Relaxed surfaces of PTe31Zn15InCd16 (Cm)

Miller indices refer to the conventional cell with roughly a = 17.7 Å, b = 17.7 Å, c = 12.6 Å, beta = 90.0°. A slab's termination, or an adsorbate's site, needn't be the most stable one. Unless it was free, the lattice is the bulk crystal's, which may come from another functional.

A (010) slab (32 Cd, 2 In, 2 P, 62 Te and 30 Zn atoms), relaxed in r2SCAN with the first 64 atoms held:
128
Lattice="12.7639 0 0 0.0065 17.8082 0 0 0 30.1547" pbc="T T F"
Zn 9.745 1.945 11.7
In 3.163 2.216 11.7
Te 11.011 4.38 11.7
Te 4.747 4.554 11.7
Zn 9.593 6.647 11.7
Zn 3.158 6.737 11.7
Te 4.67 8.919 11.7
Te 11.039 8.904 11.7
Zn 3.196 11.14 11.7
Zn 9.595 11.168 11.7
Te 4.669 13.356 11.7
Te 11.02 13.425 11.7
Zn 3.129 15.523 11.7
Zn 9.739 15.848 11.7
Te 4.757 17.692 11.7
P 11.008 17.799 11.7
Cd 12.516 17.735 13.686
Te 8.159 2.209 13.905
Cd 12.718 4.487 13.919
Te 1.725 6.675 13.935
Te 8.124 6.682 13.933
Cd 6.401 8.91 13.93
Cd 12.753 8.906 13.94
Te 1.718 11.138 13.917
Te 8.12 11.137 13.93
Cd 6.41 13.379 13.926
Cd 12.759 13.378 13.907
Te 1.689 15.633 13.927
Te 8.155 15.585 13.905
Te 1.601 2.165 14.04
Cd 6.449 4.426 13.995
Cd 6.454 17.805 14.005
Zn 3.209 11.13 16.115
Zn 3.172 15.589 16.142
Te 11.066 17.805 16.141
Zn 3.206 2.226 16.211
Zn 9.579 2.209 16.16
Te 4.655 4.458 16.17
Te 11.038 4.452 16.175
Zn 3.169 6.685 16.184
Zn 9.578 6.693 16.175
Te 4.658 8.902 16.154
Te 11.062 8.901 16.185
Zn 9.582 11.113 16.166
Te 4.659 13.362 16.156
Te 11.041 13.356 16.151
Zn 9.581 15.597 16.15
Te 4.661 17.806 16.172
Cd 6.45 8.901 18.321
Te 1.604 11.069 18.286
Cd 6.453 13.33 18.33
Cd 6.397 0.006 18.396
Cd 12.75 0.002 18.386
Te 1.714 2.234 18.409
Te 8.117 2.233 18.395
Cd 6.407 4.475 18.4
Cd 12.756 4.474 18.419
Te 1.686 6.729 18.399
Te 8.152 6.681 18.42
Te 8.163 11.113 18.42
Cd 12.722 13.391 18.407
Te 1.728 15.58 18.391
Te 8.127 15.586 18.393
Cd 12.513 8.831 18.639
Te 11.098 4.445 7.002
Te 4.722 4.451 7.021
Te 4.724 8.91 7.015
Te 11.116 8.909 7.005
Te 4.715 13.372 7.031
Te 11.123 13.36 7.009
Te 4.715 17.791 6.995
Te 11.154 17.801 7.042
Zn 3.619 2.212 7.771
Zn 9.99 2.202 7.799
Zn 3.615 6.688 7.817
Zn 10.002 6.682 7.79
Zn 3.609 11.14 7.819
Zn 10.003 11.142 7.799
Zn 3.573 15.583 7.832
Zn 9.992 15.585 7.797
Cd 6.377 4.426 9.295
Cd 6.304 8.918 9.349
Cd 6.372 17.792 9.263
Te 1.56 2.163 9.399
Cd 12.626 4.475 9.371
Cd 12.669 8.918 9.356
Cd 6.315 13.381 9.354
Cd 12.668 13.379 9.376
Te 1.656 6.674 9.529
Te 8.061 6.688 9.526
Te 1.66 11.141 9.537
Te 8.057 11.14 9.529
Te 1.622 15.636 9.542
Te 8.086 2.201 9.569
Te 8.09 15.581 9.566
Cd 12.389 17.74 9.607
Te 4.633 0.014 20.614
Te 11.014 0.005 20.613
Te 4.632 4.463 20.619
Te 11.007 4.516 20.627
Te 4.727 8.78 20.612
P 10.964 8.893 20.605
Te 10.986 13.292 20.618
Te 4.717 13.448 20.618
Zn 3.136 2.243 20.697
Zn 9.541 2.271 20.687
Zn 3.049 6.626 20.69
Zn 9.701 6.935 20.71
Zn 9.709 10.849 20.711
In 3.124 11.102 20.667
Zn 3.102 15.64 20.685
Zn 9.546 15.561 20.685
Cd 0.104 8.809 22.157
Cd 0.436 0.02 22.292
Cd 6.829 0.013 22.284
Cd 0.436 4.464 22.295
Cd 6.853 4.487 22.264
Cd 6.905 8.893 22.339
Cd 6.934 13.317 22.3
Cd 0.389 13.398 22.297
Te 1.892 2.238 23.007
Te 8.272 2.238 22.986
Te 8.341 6.668 22.989
Te 1.801 6.761 22.975
Te 1.677 11.042 23.036
Te 8.358 11.105 23.001
Te 1.89 15.582 23.003
Te 8.292 15.597 22.993

A (100) slab (32 Cd, 2 In, 2 P, 62 Te and 30 Zn atoms), relaxed in r2SCAN with the first 64 atoms held:
128
Lattice="12.7639 0 0 0 17.8496 0 0 0 30.1231" pbc="T T F"
Cd 6.447 2.305 11.747
Te 11.059 4.44 11.747
Te 4.655 4.471 11.746
Cd 6.397 6.695 11.738
Cd 12.75 6.685 11.742
Te 4.667 8.925 11.73
Te 11.036 8.925 11.744
Cd 6.397 11.154 11.738
Cd 12.75 11.164 11.742
Te 4.655 13.379 11.746
Te 11.059 13.41 11.747
Cd 6.447 15.545 11.747
P 11.002 0 11.753
Cd 12.509 1.986 11.817
Cd 12.509 15.864 11.817
Te 4.751 0 11.86
Zn 9.733 0 13.705
Te 1.683 2.227 13.919
Zn 3.155 8.925 13.911
Te 1.683 15.623 13.919
Zn 3.122 0 14.029
Te 8.149 2.205 13.967
Zn 3.166 4.442 13.963
Zn 9.575 4.45 13.955
Te 1.721 6.69 13.973
Te 8.121 6.693 13.966
Zn 9.59 8.925 14.001
Te 1.721 11.159 13.973
Te 8.121 11.157 13.966
Zn 3.166 13.408 13.963
Zn 9.575 13.4 13.955
Te 8.149 15.645 13.967
Te 11.014 0 16.127
Te 4.744 8.925 16.094
Te 4.663 0 16.196
Cd 6.403 2.226 16.173
Cd 12.753 2.206 16.174
Te 4.652 4.455 16.19
Te 11.035 4.45 16.196
Cd 6.446 6.63 16.222
Cd 12.715 6.706 16.161
Cd 12.715 11.143 16.161
Cd 6.446 11.22 16.222
Te 4.652 13.394 16.19
Te 11.035 13.399 16.196
Cd 6.403 15.624 16.173
Cd 12.753 15.643 16.174
Te 11.007 8.925 16.268
Zn 3.189 0 18.413
Zn 9.588 0 18.384
Te 1.711 2.217 18.414
Te 8.113 2.23 18.415
Zn 3.203 4.414 18.422
Zn 9.575 4.465 18.439
Te 8.156 6.72 18.439
In 3.16 8.925 18.432
Te 8.156 11.13 18.439
Zn 3.203 13.435 18.422
Zn 9.575 13.385 18.439
Te 1.711 15.633 18.414
Te 8.113 15.62 18.415
Te 1.597 6.585 18.483
Te 1.597 11.264 18.483
Zn 9.741 8.925 18.703
Te 4.627 0 7.083
Te 4.503 4.445 7.144
Te 10.862 4.481 7.14
Te 4.496 8.925 7.123
Te 10.879 8.925 7.14
Te 4.503 13.405 7.144
Te 10.862 13.368 7.14
Te 10.824 0 7.251
Cd 12.28 2.237 7.828
Cd 5.947 6.698 7.834
Cd 12.329 6.697 7.84
Cd 5.947 11.151 7.834
Cd 12.329 11.153 7.84
Cd 12.28 15.613 7.828
Cd 6.039 2.287 7.864
Cd 6.039 15.562 7.864
Zn 3.256 8.925 9.44
In 3.204 0 9.488
Te 8.195 2.206 9.545
Zn 3.278 4.508 9.461
Zn 9.633 4.461 9.477
Te 1.753 6.704 9.517
Te 8.134 6.694 9.509
Zn 9.627 8.925 9.451
Te 1.753 11.145 9.517
Te 8.134 11.156 9.509
Zn 3.278 13.342 9.461
Zn 9.633 13.388 9.477
Te 8.195 15.644 9.545
Te 1.644 2.343 9.6
Te 1.644 15.506 9.6
Zn 9.844 0 9.738
Te 4.722 0 20.576
Te 11.099 0 20.566
Te 4.72 4.471 20.591
Te 11.105 4.47 20.593
P 11.067 8.925 20.591
Te 4.72 13.379 20.591
Te 11.105 13.379 20.593
Te 4.778 8.925 20.739
Cd 0.075 2.238 20.772
Cd 6.475 2.232 20.765
Cd 6.551 6.642 20.787
Cd 6.551 11.207 20.787
Cd 0.075 15.611 20.772
Cd 6.475 15.618 20.765
Cd 12.546 6.925 20.86
Cd 12.546 10.925 20.86
Zn 9.382 8.925 22.146
Zn 2.773 0 22.3
Zn 9.148 0 22.298
Zn 2.727 4.476 22.278
Zn 9.152 4.469 22.317
Zn 2.678 8.925 22.344
Zn 2.727 13.374 22.278
Zn 9.152 13.38 22.317
Te 1.661 2.23 23.096
Te 8.04 2.229 23.102
Te 1.581 6.685 23.058
Te 8.138 6.746 23.086
Te 8.138 11.104 23.086
Te 1.581 11.164 23.058
Te 1.661 15.62 23.096
Te 8.04 15.62 23.102
